Relaxed structures from a DFT study of Y vacancy in Al2Y (Fd-3m)

They can include metastable forms and reference structures, such as a clean host or a free molecule. Learned potentials proposed many of the starting structures, and made any amorphous part.

A periodic cell (Al64Y31), relaxed in r2SCAN:
95
Lattice="7.8549 7.8549 7.8549 -7.8549 7.8549 7.8549 7.8549 -7.8549 7.8549" pbc="T T T"
Al 2.946 -2.936 2.945
Al -2.934 2.945 2.944
Y 3.784 0.144 3.783
Y 0.145 3.783 3.782
Al 4.892 -2.919 4.891
Al -2.918 4.891 4.89
Al 4.937 4.936 4.935
Al 0.951 0.949 4.958
Al 2.979 2.978 4.958
Y 5.91 -5.891 5.909
Y 1.964 -1.946 5.873
Y -1.945 1.964 5.873
Y 5.874 1.964 5.873
Y -5.89 5.909 5.908
Y 1.964 5.873 5.872
Al 6.847 -2.919 6.846
Al 4.892 -0.964 6.845
Al -0.963 4.891 6.846
Al -2.918 6.846 6.846
Al 2.946 0.983 6.862
Al 0.983 2.945 6.862
Al 4.937 6.891 6.891
Y 7.841 0.018 7.839
Y 0.019 7.84 7.84
Y 3.943 3.942 7.873
Y -7.709 7.998 7.999
Al 6.824 -4.877 8.804
Al 2.945 -0.981 8.829
Al 4.91 0.983 8.829
Al -0.981 2.945 8.829
Al 6.874 2.953 8.837
Al 0.984 4.909 8.829
Al 8.838 4.919 8.837
Al -4.876 6.823 8.804
Al 2.954 6.873 8.837
Al -2.895 8.804 8.804
Al 4.92 8.837 8.837
Y 5.91 -1.982 9.817
Y 1.964 1.964 9.818
Y 9.819 1.963 9.818
Y -1.981 5.909 9.818
Y 5.91 5.909 9.818
Y 1.965 9.819 9.818
Al 2.954 -2.946 10.799
Al 0.983 -0.982 10.807
Al 8.838 -0.992 10.799
Al -0.981 0.983 10.808
Al 6.874 0.974 10.799
Al 4.91 2.944 10.807
Al -2.945 2.953 10.799
Al 2.945 4.909 10.808
Al 8.805 6.823 10.832
Al 0.975 6.873 10.799
Al -0.991 8.837 10.799
Al 6.824 8.804 10.832
Al -2.895 10.832 10.832
Y 3.943 -0.015 11.763
Y 11.798 0.018 11.797
Y -0.014 3.942 11.764
Y 7.841 3.909 11.797
Y 3.91 7.84 11.797
Y 0.019 11.797 11.797
Al 6.892 -1.009 12.745
Al -1.008 6.891 12.745
Al 0.983 0.982 12.774
Al 8.839 0.974 12.763
Al 2.946 2.945 12.774
Al 10.8 2.953 12.763
Al 4.892 4.891 12.79
Al 6.847 6.846 12.79
Al 0.975 8.838 12.763
Al 2.954 10.799 12.763
Y 5.874 1.963 13.763
Y 1.964 5.873 13.764
Al 2.979 0.949 14.678
Al 10.809 0.983 14.728
Al 8.83 2.944 14.728
Al 0.95 2.977 14.678
Al 6.847 4.891 14.745
Al 4.892 6.846 14.745
Al 2.945 8.829 14.728
Al 0.984 10.808 14.728
Al -0.963 12.791 14.745
Y 11.765 3.942 15.694
Y 7.841 7.84 15.727
Y 3.943 11.764 15.694
Y 3.784 3.782 15.853
Al 6.864 2.944 16.692
Al 8.83 4.909 16.692
Al 0.951 4.959 16.659
Al 2.946 6.863 16.692
Al 4.91 8.829 16.692
Y 5.874 5.873 17.673
Al 2.979 4.959 18.687
Al 6.892 6.891 20.645
